Relaxed structures: La3Mg on amorphous HfO2

The learned potential PET-MAD made the oxide and the electrode by melting and quenching. DFT then relaxed the atoms toward forces of 0.1 eV/Å.

A periodic stack of oxide and electrode (Hf42La27Mg9O84), relaxed in r2SCAN:
162
Lattice="10.5 0 0 0 10.5 0 0 0 25.8699" pbc="T T T"
O 8.75 2.631 0.143
Hf 5.201 0.298 0.153
Hf 4.125 5.605 0.194
O 10.439 9.684 0.225
Hf 7.179 6.8 0.541
O 7.169 9.815 0.537
O 1.044 2.15 1.019
O 4.744 9.282 1.314
O 0.448 7.455 1.389
O 5.708 5.654 1.497
O 3.453 4.173 1.643
O 0.516 4.686 1.67
O 3.341 6.824 1.743
O 2.009 9.989 1.779
O 8.57 6.164 1.856
O 8.989 0.29 2.047
O 5.597 1.117 2.158
Hf 0.194 9.273 2.304
O 6.88 7.872 2.409
Hf 1.848 3.315 2.47
Hf 6.815 9.833 2.512
Hf 3.483 8.617 2.713
Hf 0.523 6.246 3.058
Hf 4.317 5.383 3.193
O 2.613 1.74 3.451
O 1.607 8.061 3.561
Hf 7.878 6.583 3.665
O 9.517 7.986 3.724
Hf 9.107 1.345 3.802
O 2.149 5.019 3.846
Hf 4.495 1.171 3.88
O 0.286 2.679 3.874
O 5.269 9.698 3.869
O 0.067 10.352 4.104
O 7.946 2.871 4.183
O 4.543 3.371 4.199
O 9.577 5.425 4.241
O 4.068 7.305 4.213
O 6.279 5.371 4.288
O 7.727 10.436 4.285
O 3 10.142 4.629
Hf 1.509 1.054 5.11
O 6.944 7.721 5.24
Hf 6.344 3.428 5.345
O 5.694 1.362 5.546
Hf 9.772 3.818 5.467
Hf 9.947 8.861 5.634
Hf 2.607 8.284 5.699
Hf 3.049 4.376 5.792
Hf 6.381 9.612 5.755
O 9.884 1.707 5.911
Hf 5.214 6.539 5.852
O 0.735 7.351 5.894
O 2.676 2.259 6.227
O 0.94 4.384 6.338
O 8.022 4.188 6.38
O 4.626 8.638 6.409
O 1.105 9.883 6.382
O 3.173 6.338 6.526
O 5.078 4.523 6.704
O 8.312 9.605 6.678
La 8.239 1.419 7.672
La 4.638 2.161 8.029
La 0.688 6.287 8.025
La 1.3 2.804 8.449
La 7.35 4.811 8.535
La 4.483 8.898 8.814
La 0.989 9.527 8.845
La 3.888 5.618 8.939
La 8.198 8.508 8.873
La 9.555 2.5 10.585
La 6.633 0.106 10.964
La 2.967 0.975 11.193
La 9.794 6.241 11.542
Mg 6.007 7.116 11.507
Mg 2.011 4.236 11.586
La 5.56 3.723 11.658
La 2.276 7.848 11.8
Mg 9.684 9.681 11.895
La 0.417 1.681 13.741
La 8.191 4.378 13.901
Mg 6.841 1.279 14.045
La 4.176 9.436 14.02
La 7.399 8.135 14.34
Mg 3.848 2.667 14.429
Mg 4.783 5.846 14.416
Mg 0.394 8.765 14.486
La 1.339 5.596 14.597
La 8.842 0.063 16.648
Mg 5.195 0.381 16.567
Mg 10.065 3.361 16.62
La 6.4 3.359 17.001
La 9.409 6.684 17.142
La 2.022 1.437 17.183
La 2.39 5.139 17.52
La 1.95 8.866 17.495
La 5.634 7.505 17.675
O 8.306 10.411 18.982
O 6.287 2.655 19.228
O 0.12 5.314 19.236
Hf 6.39 0.477 19.376
O 7.697 6.914 19.358
O 5.821 9.063 19.531
Hf 4.14 2.837 19.562
O 2.266 1.871 19.787
O 2.773 4.432 19.83
O 4.977 6.555 19.779
Hf 0.749 3.384 19.851
Hf 9.992 10.367 20.001
O 1.53 9.646 20.175
O 4.591 0.936 20.505
Hf 9.175 6.075 20.466
O 10.093 1.825 20.565
O 8.478 4.232 20.668
O 9.823 8.271 20.838
Hf 6.349 7.658 20.876
O 5.138 4.019 20.956
Hf 2.858 0.398 21.21
O 7.124 1.175 21.155
Hf 3.905 5.613 21.193
Hf 6.947 3.2 21.356
O 2.125 6.467 21.748
Hf 1.224 8.204 21.696
O 0.899 3.499 21.896
O 7.018 9.254 22.042
O 7.905 6.866 22.066
O 10.041 10.407 22.13
O 10.214 5.989 22.265
O 4.882 7.152 22.322
O 2.95 9.129 22.306
Hf 10.121 1.988 22.703
O 2.539 1.48 22.799
O 3.324 4.473 22.838
Hf 8.842 8.7 22.881
O 7.119 4.494 23.026
Hf 6.693 0.527 23.07
O 8.127 2.169 23.102
O 5.497 2.277 23.116
Hf 1.318 5.007 23.217
O 0.342 8.277 23.502
Hf 8.683 5.68 23.663
O 9.873 3.863 23.811
Hf 3.64 2.805 23.909
Hf 4.084 8.179 23.934
O 5.19 9.886 24.137
O 8.301 10.211 24.051
O 0.143 1.313 24.601
O 8.387 7.486 24.612
Hf 6.918 3.363 24.687
O 2.712 6.621 24.694
O 1.888 3.681 24.778
O 0.187 5.82 24.914
O 4.992 3.938 25.14
O 2.489 9.167 25.053
O 6.714 1.379 25.192
O 5.315 7.089 25.214
Hf 0.988 7.682 25.323
O 7.728 5.074 25.433
O 3.519 1.34 25.512
Hf 1.665 0.449 25.757
Hf 8.738 0.601 25.809
Hf 0.031 3.655 25.774

A periodic stack of oxide and electrode (Hf42La27Mg9O84), relaxed in r2SCAN:
162
Lattice="10.5 0 0 0 10.5 0 0 0 25.4563" pbc="T T T"
Hf 5.503 3.487 0.035
Hf 7.586 0.515 0.123
O 6.632 9.237 0.098
O 4.728 1.497 0.153
O 9.393 8.378 0.35
O 7.279 2.466 0.517
O 1.099 6.1 0.902
Hf 2.548 7.735 0.897
O 3.857 9.475 1.148
O 9.224 0.349 1.32
O 4.157 3.435 1.616
O 9.867 3.558 1.597
O 6.284 4.62 1.635
O 2.445 1.199 1.719
Hf 0.36 1.728 1.688
O 7.069 7.288 1.741
O 4.211 6.956 1.851
Hf 5.561 8.674 1.866
O 6.269 0.166 2.081
Hf 4.505 1.491 2.225
O 1.473 8.693 2.287
Hf 9.934 8.948 2.312
Hf 7.77 3.373 2.404
Hf 0.278 5.185 2.606
O 9.629 6.9 2.599
Hf 4.462 5.097 2.754
O 2.382 5.137 3.029
O 0.3 0.323 3.186
O 6.19 2.317 3.248
O 8.674 1.891 3.532
O 8.566 4.855 3.568
Hf 7.733 6.73 3.582
O 8.385 9.091 3.621
O 0.869 3.007 3.671
Hf 7.284 0.391 3.92
O 5.802 8.838 3.904
Hf 2.045 9.95 3.932
O 3.735 0.732 4.006
O 5.904 5.814 4.016
O 4.193 3.779 4.492
O 0.417 8.526 4.528
O 0.526 5.6 4.718
Hf 10.303 1.68 4.873
Hf 2.17 4.223 4.949
O 3.074 8.637 5.113
O 8.393 7.097 5.428
O 1.313 0.486 5.496
O 6.088 0.625 5.477
O 8.868 0.33 5.585
Hf 4.256 1.835 5.763
O 3.162 5.803 5.805
Hf 1.596 7.187 5.796
Hf 4.98 9.057 5.798
Hf 5.348 5.097 5.931
Hf 9.402 8.817 5.895
O 9.658 3.174 6.047
Hf 9.408 5.259 6.082
O 2.495 2.749 6.329
O 7.341 4.793 6.336
O 5.419 7.158 6.335
O 4.031 0.198 6.9
O 5.365 3.101 6.874
O 0.633 8.699 7.029
La 7.673 2.299 7.081
La 1.818 10.437 7.816
La 7.276 6.899 8.003
Mg 1.575 3.681 8.108
La 3.96 6.739 8.518
La 0.192 6.991 8.767
Mg 8.489 9.813 9.011
La 5.132 10.061 9.208
La 5.077 3.724 9.337
Mg 8.633 4.389 10.069
La 10.457 1.618 10.8
La 3.015 1.188 11.258
La 7.123 1.5 11.297
La 2.547 4.571 11.282
La 6.764 7.392 11.322
La 2.567 7.9 11.616
La 9.96 9.283 11.924
La 9.945 5.652 13.037
La 5.392 9.499 13.344
La 0.2 2.684 13.599
La 6.712 5.324 13.61
Mg 4.776 2.544 13.662
La 2.389 10.135 14.227
Mg 2.986 5.139 14.462
La 8.364 9.392 14.585
Mg 7.613 2.15 15.122
La 0.698 7.624 15.105
Mg 2.795 2.465 15.782
Mg 4.5 7.343 15.849
Mg 8.865 4.644 16.278
La 5.251 0.305 16.674
La 0.281 0.773 17.017
La 5.365 4.078 17.096
La 8.018 7.907 17.262
La 1.569 4.878 17.772
O 7.017 9.963 18.473
Hf 7.625 1.544 18.558
La 2.661 8.671 18.622
O 5.535 2.208 18.689
O 1.333 2.651 18.694
O 9.522 1.089 18.925
Hf 3.157 1.774 19.113
O 4.181 10.455 19.103
Hf 8.24 5.114 19.167
O 1.574 0.194 19.491
O 6.148 4.804 19.472
O 4.796 7.893 19.518
O 2.356 6.271 19.621
O 7.771 7.068 19.555
O 10.366 4.861 19.73
Hf 4.399 5.962 19.761
Hf 5.791 9.63 19.941
Hf 10.329 2.723 20.02
O 8.186 3.14 19.955
O 10.107 7.983 20.322
Hf 5.725 3.097 20.588
O 6.725 1.013 20.661
Hf 0.347 9.841 20.902
O 3.853 2.338 20.968
Hf 0.774 6.421 20.977
O 1.939 8.42 21.145
O 9.883 1.242 21.45
O 1.196 2.906 21.546
O 4.44 4.755 21.487
Hf 8.252 7.633 21.459
O 6.515 8.863 21.654
O 9.361 5.868 21.856
O 9.077 9.488 21.98
O 6.847 6.044 22.133
Hf 7.951 1.327 22.343
O 6.783 3.098 22.359
O 1.904 5.497 22.371
Hf 2.873 3.562 22.5
O 4.348 7.603 22.535
O 1 10.22 22.822
O 9.166 2.937 23.139
Hf 8.181 4.665 23.053
Hf 2.533 8.401 23.114
Hf 5.153 5.874 23.209
O 0.496 7.519 23.182
Hf 0.462 1.894 23.324
O 2.659 1.812 23.55
O 6.671 0.434 23.634
O 8.12 8.046 23.635
Hf 5.785 9.02 23.575
O 3.931 9.801 23.774
Hf 9.947 9.141 23.953
O 9.121 0.557 24.091
O 1.135 3.795 24.057
O 4.223 4.214 24.066
Hf 0.868 5.711 24.328
O 6.74 4.944 24.496
O 2.72 6.84 24.513
O 9.248 5.653 24.6
O 5.781 7.227 24.621
O 1.698 9.175 25.017
Hf 2.845 0.538 25.139
O 0.847 1.295 25.267
Hf 7.767 6.983 25.297

A periodic stack of oxide and electrode (Hf42La27Mg9O84), relaxed in r2SCAN:
162
Lattice="10.5 0 0 0 10.5 0 0 0 25.5611" pbc="T T T"
O 0.995 0.414 0.241
O 7.565 2.797 0.483
Hf 0.898 4.069 0.452
Hf 5.886 9.241 0.807
O 9.55 5.691 0.93
Hf 0.306 7.487 0.959
O 4.517 2.486 1.109
O 6.968 5.281 1.133
O 1.679 5.876 1.209
O 10.056 2.785 1.281
O 4.27 5.859 1.474
Hf 10.063 0.607 1.622
Hf 6.36 1.629 1.631
O 7.261 7.787 1.58
O 3.751 10.415 1.566
O 1.883 8.656 1.662
O 9.724 9.047 1.805
O 2.249 3.485 1.931
Hf 8.44 4.071 2.021
O 7.199 10.28 2.026
O 4.918 8.288 2.386
O 1.268 0.763 2.65
Hf 5.921 6.4 2.562
Hf 3.223 1.804 2.694
O 7.832 2.337 3.015
Hf 2.946 5.152 3.038
Hf 3.167 9.002 3.22
O 5.255 1.284 3.285
Hf 8.243 8.98 3.364
O 9.681 4.69 3.491
O 7.049 4.864 3.553
O 2.504 7.105 3.572
O 9.45 0.252 3.704
O 3.877 3.315 4.123
O 4.687 5.704 4.073
O 9.602 7.477 4.058
O 6.98 7.45 4.172
O 3.155 0.4 4.266
O 1.516 2.457 4.465
O 1.625 5.064 4.574
Hf 0.842 0.504 4.678
O 1.505 9.064 4.788
O 7.213 10.219 4.827
Hf 8.144 1.682 4.936
Hf 8.375 5.906 4.88
Hf 1.005 7.03 4.987
Hf 5.212 0.368 5.083
Hf 5.644 4.151 5.077
O 4.546 8.913 5.11
Hf 0.043 3.793 5.185
O 8.459 3.711 5.467
O 6.259 2.209 5.604
O 9.989 1.724 5.754
Hf 2.845 2.679 6.014
O 10.093 5.704 6.005
Hf 5.912 7.686 6.046
O 6.61 5.669 6.118
O 4.051 1.106 6.587
O 4.374 3.938 6.684
O 1.887 7.104 6.764
O 1.259 3.604 6.928
La 2.746 9.365 7.071
La 8.247 9.508 7.994
La 0.327 1.638 8.15
La 5.558 1.987 8.189
La 3.832 5.754 8.16
La 0.515 5.732 8.272
La 7.398 6.044 8.496
Mg 5.408 8.711 9.236
Mg 8.373 2.925 9.724
La 0.589 8.635 10.62
La 2.912 3.533 11.225
La 3.19 7.092 11.24
Mg 7.799 7.944 11.215
La 3.439 0.343 11.363
La 5.948 4.76 11.447
La 6.799 0.752 11.843
La 9.892 4.893 11.832
La 10.269 0.933 11.918
Mg 5.63 7.938 13.297
Mg 2.152 9.176 14.044
Mg 4.882 3.084 14.111
La 3.07 5.903 14.088
Mg 1.991 1.973 14.261
La 9.03 8.739 14.359
Mg 7.117 5.525 14.551
La 8.7 2.101 14.8
La 10.386 4.728 14.871
La 5.223 0.038 15.069
La 5.28 7.3 17.014
La 6.025 3.547 17.216
La 1.316 0.051 17.331
La 2.258 3.624 17.265
La 1.808 7.196 17.412
La 8.823 6.782 17.578
Mg 9.446 3.392 17.777
La 7.999 10.469 18.26
O 4.023 3.456 18.882
O 0.731 3.006 19.084
O 6.152 5.635 19.103
O 3.82 7.335 19.095
O 0.285 6.851 19.331
O 0.12 0.171 19.353
Hf 4.065 5.41 19.689
O 8.52 8.414 19.685
O 6.224 2.045 19.86
O 5.734 9.307 19.947
Hf 0.623 4.978 20.028
Hf 0.034 8.737 20.04
Hf 3.564 9.103 20.002
Hf 7.256 4.016 20.137
Hf 6.853 7.398 20.271
O 3.169 0.677 20.366
O 8.5 0.966 20.542
Hf 10.315 1.877 20.535
O 9.238 3.825 20.528
Hf 4.373 2.386 20.634
O 2.512 4.982 20.908
O 1.837 8.507 21.116
Hf 6.698 0.27 21.173
O 5.223 4.194 21.153
O 7.641 5.715 21.356
O 5.28 6.732 21.639
O 0.591 3.506 21.842
O 0.216 6.064 21.955
O 0.853 1.001 22.083
O 5.136 1.106 22.062
O 6.99 8.708 22.128
O 9.881 8.786 22.233
O 4.014 9.227 22.182
O 7.465 3.379 22.362
Hf 2.933 0.464 22.468
O 3.216 2.711 22.528
Hf 9.355 4.498 22.636
Hf 6.143 4.998 22.831
Hf 2.008 4.49 22.887
Hf 1.134 7.769 22.888
O 7.627 0.472 22.984
O 2.722 6.466 23.193
Hf 5.283 8.051 23.159
Hf 8.503 9.242 23.628
O 1.655 9.762 23.602
O 9.359 2.674 23.797
O 7.919 5.448 23.888
Hf 0.264 1.226 24.032
Hf 7.377 2.116 24.129
O 5.63 3.329 24.056
O 0.381 4.884 24.171
O 5.243 6.224 24.233
O 3.539 0.704 24.417
O 1.584 2.613 24.663
O 6.878 8.365 24.665
Hf 3.906 2.634 24.764
O 3.038 4.496 24.809
O 9.177 0.24 24.942
O 9.514 7.819 24.881
O 1.646 7.746 24.994
O 4.26 8.451 25.086
Hf 3.362 6.425 25.294
O 6.165 0.613 25.405
Hf 7.925 6.577 25.51
Hf 2.561 9.686 25.545

A periodic stack of oxide and electrode (Hf42La27Mg9O84), relaxed in r2SCAN:
162
Lattice="10.5 0 0 0 10.5 0 0 0 25.8537" pbc="T T T"
O 9.015 0.75 0.001
O 8.486 8.769 0.019
O 4.164 0.761 0.292
Hf 5.14 4.857 0.367
Hf 2.603 2.212 0.513
Hf 2.925 7.433 0.469
Hf 6.892 7.555 0.647
O 0.693 1.599 0.745
O 6.694 0.269 1.061
O 8.765 6.47 1.11
O 5.013 8.216 1.179
O 8.62 3.332 1.271
O 1.169 6.692 1.383
O 0.185 9.687 1.435
O 3.678 5.908 1.674
O 2.727 9.109 1.702
Hf 6.794 2.31 1.849
Hf 8.727 9.981 1.818
O 6.401 5.827 1.89
Hf 4.637 10.097 1.899
O 2.243 3.499 2.07
O 5.017 3.592 2.107
O 2.907 1.042 2.492
Hf 8.499 5.049 2.469
O 7.477 8.528 2.499
O 8.322 1.1 2.911
Hf 1.91 5.369 2.861
Hf 1.452 10.182 2.965
O 10.362 4.449 3.129
O 5.472 1.331 3.188
O 7.267 3.648 3.415
Hf 4.896 5.457 3.414
Hf 3.651 2.802 3.547
O 4.704 9.399 3.818
O 9.905 9.45 3.783
O 0.517 1.305 4.069
O 8.202 6.147 4.145
O 3.125 6.389 4.285
Hf 7.29 7.961 4.363
Hf 0.275 3.219 4.623
O 0.513 6.595 4.61
O 2.172 3.918 4.729
O 5.583 7.03 4.736
O 2.045 9.124 4.651
Hf 9.107 0.613 4.791
O 5.021 3.972 4.841
O 7.341 10.007 5.04
Hf 5.342 0.412 5.111
O 3.671 1.51 5.231
O 8.899 2.555 5.315
Hf 3.893 8.139 5.306
Hf 6.957 3.43 5.412
Hf 0.279 8.487 5.517
O 8.716 7.942 5.82
Hf 1.915 5.798 6.052
Hf 9.248 5.954 6.091
O 6.256 1.809 6.29
O 0.136 4.466 6.281
O 4.969 9.431 6.441
O 9.957 10.206 6.441
O 7.539 4.938 6.499
O 3.253 7.044 6.877
O 0.428 7.062 7.002
La 3.755 2.774 7.182
La 7.679 9.457 7.524
Mg 0.176 0.279 8.45
La 0.495 3.726 8.581
La 6.922 5.678 8.707
Mg 3.285 6.103 8.749
La 10.146 6.939 9.338
Mg 4.856 9.987 9.386
La 7.452 1.861 9.918
Mg 2.75 1.582 10.253
La 4.982 4.055 10.862
La 1.972 8.725 10.954
La 8.139 9.284 10.956
Mg 5.066 7.317 11.321
La 8.479 4.694 11.497
Mg 0.167 1.684 11.584
La 1.816 4.889 11.938
La 4.938 0.463 12.564
Mg 10.019 7.404 13.222
La 8.223 0.955 13.508
La 6.11 4.425 13.869
La 1.504 10.035 14.139
La 2.773 2.85 14.218
La 3.005 6.918 14.355
La 6.554 8.079 14.376
La 9.474 4.31 14.783
Mg 4.275 10.233 15.818
La 6.863 1.734 16.247
La 0.175 2.079 16.413
La 9.321 8.253 16.597
Mg 4.679 4.888 16.762
La 1.215 5.658 17.215
La 8.178 4.525 17.588
La 1.858 9.135 17.828
La 3.164 2.007 18.218
O 8.471 1.863 18.264
La 5.562 8.067 18.267
O 9.899 9.188 18.888
Hf 9.825 0.627 19.214
Hf 6.946 2.177 19.733
O 7.287 4.113 19.843
O 1.27 5.982 19.757
O 3.246 8.317 19.826
O 4.974 2.081 19.894
Hf 9.979 7.34 19.889
O 5.348 6.268 20.036
O 5.704 9.648 20.082
O 3.018 4.213 20.331
Hf 3.37 6.311 20.282
O 7.932 7.832 20.289
O 8.1 0.526 20.488
O 2.689 1.008 20.48
Hf 0.932 4.206 20.76
Hf 7.19 5.878 20.912
Hf 3.838 9.884 20.936
O 9.29 5.75 21.02
O 0.076 0.881 21.081
O 0.556 8.043 21.339
Hf 3.971 2.779 21.465
Hf 7.003 9.164 21.514
O 9.886 3.335 21.85
O 6.951 2.247 21.896
Hf 8.944 1.497 22.241
O 2.068 2.995 22.332
O 3.364 6.795 22.327
O 6.545 7.3 22.327
Hf 1.636 0.945 22.437
O 2.338 9.53 22.43
O 1.089 5.357 22.507
O 5.075 9.316 22.546
O 3.867 1.099 22.602
O 7.427 4.831 22.729
O 4.7 3.926 22.92
Hf 9.432 5.051 23.029
Hf 1.432 7.623 23.026
O 8.069 10.172 22.973
O 10.424 0.921 23.625
O 9.848 6.976 23.601
Hf 6.501 3.15 23.667
Hf 5.069 7.363 23.721
O 8.51 2.651 24.019
Hf 2.551 4.587 23.996
O 5.973 1.145 24.205
Hf 4.208 10.448 24.236
O 2.24 0.691 24.601
O 3.527 8.508 24.63
O 1.657 6.265 24.802
O 6.096 8.876 24.822
O 3.996 5.971 24.867
O 0.849 8.569 24.894
Hf 7.387 10.394 24.871
O 1.294 3.399 25.014
O 9.707 4.875 25.061
O 6.354 6.25 25.088
O 3.737 3.563 25.402
Hf 0.453 10.457 25.358
Hf 9.818 2.869 25.603
Hf 10.249 6.838 25.613
O 6.414 3.339 25.764

A periodic stack of oxide and electrode (Hf42La27Mg9O84), relaxed in r2SCAN:
162
Lattice="10.5 0 0 0 10.5 0 0 0 25.7808" pbc="T T T"
Hf 5.967 3.833 0.091
Hf 4.514 10.067 0.205
Hf 1.154 1.127 0.373
Hf 10.168 8.363 0.423
Hf 2.277 4.505 0.544
Hf 7.734 1.082 0.772
O 5.732 1.865 0.821
O 9.685 1.922 0.803
O 7.771 4.883 0.78
O 1.012 9.747 1.133
O 8.785 9.845 1.191
O 0.152 4.482 1.43
O 8.799 7.274 1.405
O 0.876 7.238 1.695
O 6.234 10.046 1.682
O 6.47 7.01 1.804
O 3.713 9.086 1.815
O 5.528 4.337 2.051
O 1.365 2.024 2.189
O 7.718 2.531 2.351
O 2.48 5.176 2.397
Hf 7.646 8.642 2.425
Hf 9.84 2.851 2.677
Hf 7.177 5.337 2.733
O 3.929 1.112 2.775
Hf 1.998 8.575 2.763
Hf 5.49 2.485 2.91
Hf 0.725 5.594 3.208
O 9.103 4.681 3.419
Hf 4.867 9.895 3.449
O 1.563 10.283 3.76
O 9.073 9.09 3.901
O 9.346 1.431 4.04
Hf 2.381 1.937 3.953
O 6.213 1.028 4.095
O 0.953 3.558 4.058
O 6.452 8.877 4.106
O 3.633 8.419 4.204
O 4.065 3.085 4.311
O 7.607 6.616 4.303
O 1.102 7.34 4.266
O 6.665 3.928 4.529
Hf 10.421 10.443 4.823
Hf 7.626 1.859 5.255
Hf 8.424 5.146 5.533
O 0.056 5.356 5.529
Hf 7.91 8.538 5.55
O 1.087 1.524 5.622
Hf 4.96 3.911 6.048
Hf 4.214 7.869 6.02
O 9.008 3.203 6.102
O 8.045 0.091 6.153
Hf 0.737 3.482 6.266
O 4.73 5.926 6.341
O 10.25 9.147 6.336
Hf 0.425 7.196 6.386
O 2.75 3.825 6.458
O 8.765 6.939 6.547
O 6.133 2.24 6.619
O 6.184 8.394 6.657
O 2.402 7.499 6.789
La 5.8 0.041 7.728
La 2.905 5.469 8.226
La 6.695 6.575 8.19
La 7.506 3.289 8.527
La 9.883 10.405 8.533
La 2.312 9.068 8.803
Mg 2.401 1.975 8.921
Mg 0.124 3.974 9.495
Mg 10.278 7.007 9.558
La 5.056 3.8 10.559
Mg 4.595 7.539 10.559
La 7.958 8.881 11.245
La 4.443 0.323 11.446
La 8.021 5.366 11.641
La 8.136 1.943 11.678
La 1.667 2.356 12.239
La 1.968 5.758 12.187
La 1.536 9.129 12.197
Mg 5.508 7.02 13.231
La 5.049 3.296 13.888
La 9.228 7.642 14.174
La 6.596 10.163 14.15
La 9.162 4.321 14.319
La 10.091 0.922 14.597
Mg 3.144 0.363 14.736
La 2.603 7.035 15.125
Mg 1.825 3.738 15.515
La 6.285 5.724 16.296
Mg 7.374 2.202 16.422
Mg 1.596 9.643 16.943
La 8.671 9.304 17.275
La 9.706 5.565 17.467
La 3.909 2.095 17.588
La 5.15 9.015 17.797
O 7.383 5.438 18.417
La 2.984 5.868 18.605
La 10.397 1.864 18.727
O 9.189 7.579 18.808
O 2.169 1.605 19.367
O 0.717 6.132 19.351
O 5.159 7.19 19.428
O 9.157 3.849 19.532
O 7.098 9.127 19.513
Hf 7.063 3.669 19.617
O 9.851 10.14 19.578
Hf 7.401 6.999 19.723
Hf 0.473 8.256 19.748
O 7.385 1.462 19.819
O 4.982 2.938 19.798
Hf 2.722 10.268 19.942
O 2.54 8.025 20.07
Hf 5.45 1.015 20.547
Hf 2.918 2.934 20.75
Hf 10.45 4.905 20.707
O 6.418 5.396 20.734
Hf 8.272 10.243 20.784
O 2.625 4.986 20.901
O 4.495 9.65 20.905
O 0.768 2.959 21.017
O 8.95 6.266 21.09
Hf 4.247 7.722 21.157
O 7.263 3.292 21.766
O 0.302 8.404 21.782
O 1.846 0.292 21.857
O 4.244 1.833 21.961
O 9.339 1.038 22.098
O 8.109 8.675 22.129
O 6.773 0.435 22.157
Hf 6.272 4.902 22.633
O 0.429 5.626 22.591
O 4.414 5.661 22.743
O 2.787 7.481 22.723
Hf 0.566 1.842 22.762
O 5.441 8.037 22.805
Hf 2.36 5.288 22.914
O 2.449 3.191 22.996
Hf 9.407 7.143 23.024
Hf 7.853 2.024 23.236
Hf 1.64 9.17 23.244
O 9.638 3.097 23.54
O 7.572 6.078 23.461
Hf 6.813 9.387 23.629
O 5.739 3.188 23.821
Hf 4.063 2.061 24.005
O 5.152 0.339 24.196
O 0.772 0.412 24.232
Hf 4.299 7.23 24.337
O 0.382 8.111 24.325
O 7.769 0.447 24.61
O 8.365 8.276 24.652
O 3.212 8.929 24.766
O 2.662 5.889 24.918
O 9.527 5.927 24.918
O 5.616 5.74 25.129
O 7.771 2.912 25.178
O 1.085 3.17 25.285
O 5.792 8.418 25.284
Hf 9.574 4.016 25.425
O 3.096 1.035 25.598
O 3.883 3.538 25.625
Hf 7.428 6.718 25.611

A periodic stack of oxide and electrode (Hf42La27Mg9O84), relaxed in r2SCAN:
162
Lattice="10.5 0 0 0 10.5 0 0 0 25.1945" pbc="T T T"
O 10.19 0.622 0.005
O 7.378 1.235 0.047
Hf 8.734 5.843 0.1
O 4.517 3.919 0.176
O 1.893 6.445 0.154
Hf 3.463 2.157 0.326
Hf 6.822 3.275 0.72
O 8.77 3.849 0.695
Hf 5.888 0.101 0.851
O 4.712 8.897 0.87
Hf 6.101 7.165 1.019
O 9.928 8.691 1.095
O 7.305 9.132 1.117
O 2.052 8.805 1.159
O 10.28 5.866 1.323
O 4.161 6.461 1.275
O 2.682 0.783 1.611
O 5.305 1.997 1.636
Hf 0.443 3.944 1.628
Hf 0.62 10.364 1.669
O 2.515 3.35 1.815
O 7.91 6.659 1.941
Hf 1.129 7.187 2.076
O 0.357 1.943 2.276
O 6.092 4.524 2.364
Hf 4.03 4.775 2.372
Hf 8.446 8.566 2.723
O 9.198 10.49 2.736
O 7.621 2.494 2.809
O 5.753 10.409 2.873
O 1.586 5.33 2.988
O 5.752 7.723 3.032
Hf 4.167 9.056 3.095
O 9.751 3.992 3.35
Hf 2.323 1.754 3.438
O 10.261 7.897 3.49
O 2.487 7.904 3.619
O 1.223 10.423 3.65
Hf 5.845 1.813 3.701
Hf 7.784 4.484 3.751
Hf 9.353 1.696 3.863
O 3.999 3.042 3.857
O 4.15 5.71 4.115
O 3.754 0.464 4.215
O 7.658 8.814 4.534
O 0.947 2.55 4.772
O 7.368 1.082 4.934
O 6.295 3.637 4.906
Hf 0.706 4.684 4.868
O 7.73 6.02 5.068
O 4.545 8.635 5.112
Hf 0.516 9.016 5.065
Hf 6.225 7.403 5.191
O 9.832 0.274 5.472
Hf 3.024 7.011 5.49
Hf 4.416 4.181 5.665
O 0.933 6.788 5.668
O 2.54 4.891 6.005
O 2.218 9.127 6.112
Hf 4.121 0.072 6.242
Hf 7.935 9.944 6.243
O 4.941 6.192 6.324
Hf 9.389 6.245 6.315
O 4.363 2.147 6.372
O 9.566 8.41 6.473
O 6.016 0.117 6.949
O 0.007 4.475 6.931
O 6.891 8.15 6.916
La 0.211 2.025 7.019
La 6.932 2.518 7.023
Mg 4.733 6.864 8.183
La 1.657 5.611 8.356
La 1.913 9.285 8.482
La 3.536 2.268 8.804
La 8.389 7.751 8.874
La 5.854 9.75 9.283
Mg 8.888 0.646 9.358
La 9.447 4.403 9.519
Mg 6.151 5.099 9.867
Mg 6.441 2.28 10.674
La 0.788 1.989 11.396
La 10.207 8.64 11.518
La 3.499 7.29 11.621
La 3.447 4.045 11.746
La 3.559 0.221 11.778
Mg 6.954 7.343 12.134
La 8.151 0.046 12.657
La 8.043 4.235 12.92
La 0.365 5.696 13.328
La 4.982 2.141 13.849
Mg 5.256 9.165 13.949
La 1.536 9.684 14.425
La 4.211 6.125 14.701
La 1.25 2.453 15.141
La 8.234 8.53 15.234
Mg 8.197 1.801 15.6
Mg 7.601 5.526 15.916
La 0.377 7.131 16.05
La 4.378 10.383 17.021
Mg 2.238 4.874 17.253
La 5.339 3.582 17.389
La 10.156 10.37 18.027
La 9.56 3.877 18.119
La 4.706 6.966 18.106
O 7.508 5.084 18.213
O 8.005 9.066 18.234
O 3.869 1.698 18.403
Hf 8.515 7.082 18.38
O 10.458 7.987 18.412
Hf 2.047 2.449 18.838
O 5.565 10.258 19.105
O 1.51 4.51 19.292
O 0.045 2.031 19.503
Hf 1.02 6.607 19.528
O 6.745 7.171 19.558
O 5.863 3.149 19.676
O 9.543 6.086 19.995
Hf 7.149 9.404 20.009
Hf 4.987 1.44 20.14
O 3.101 6.702 20.144
Hf 6.604 5.017 20.187
O 9.175 10.384 20.215
O 8.297 3.726 20.53
O 2.996 2.601 20.734
O 3.248 10.213 20.767
Hf 9.057 1.841 20.937
Hf 3.046 4.645 20.934
O 1.14 8.298 20.927
O 6.991 0.948 21.034
Hf 3.3 8.295 21.482
O 5.368 8.442 21.483
O 5.028 5.014 21.554
O 1.092 5.397 21.612
O 8.237 8.52 21.578
Hf 9.431 5.065 21.741
Hf 10.207 9.38 21.73
O 7.471 5.836 22.08
O 0.782 0.641 22.169
O 4.799 1.482 22.158
O 10.041 3.181 22.262
Hf 2.961 0.702 22.479
Hf 6.786 7.755 22.766
O 8.781 1.024 22.921
O 2.705 7.013 23.025
O 3.163 4.365 23.094
Hf 6.581 1.197 23.161
O 3.139 9.421 23.346
Hf 5.188 4.824 23.626
O 9.904 5.738 23.611
O 10.052 8.861 23.565
Hf 0.142 1.926 23.744
O 6.475 3.194 23.712
Hf 1.494 5.415 23.666
O 6.812 9.709 23.713
O 2.161 1.718 24.057
O 5.176 6.973 24.059
O 4.756 0.928 24.544
O 7.845 7.529 24.53
O 0.771 3.696 24.788
Hf 3.259 7.886 24.845
Hf 8.735 9.64 24.767
O 6.707 5.292 25.151
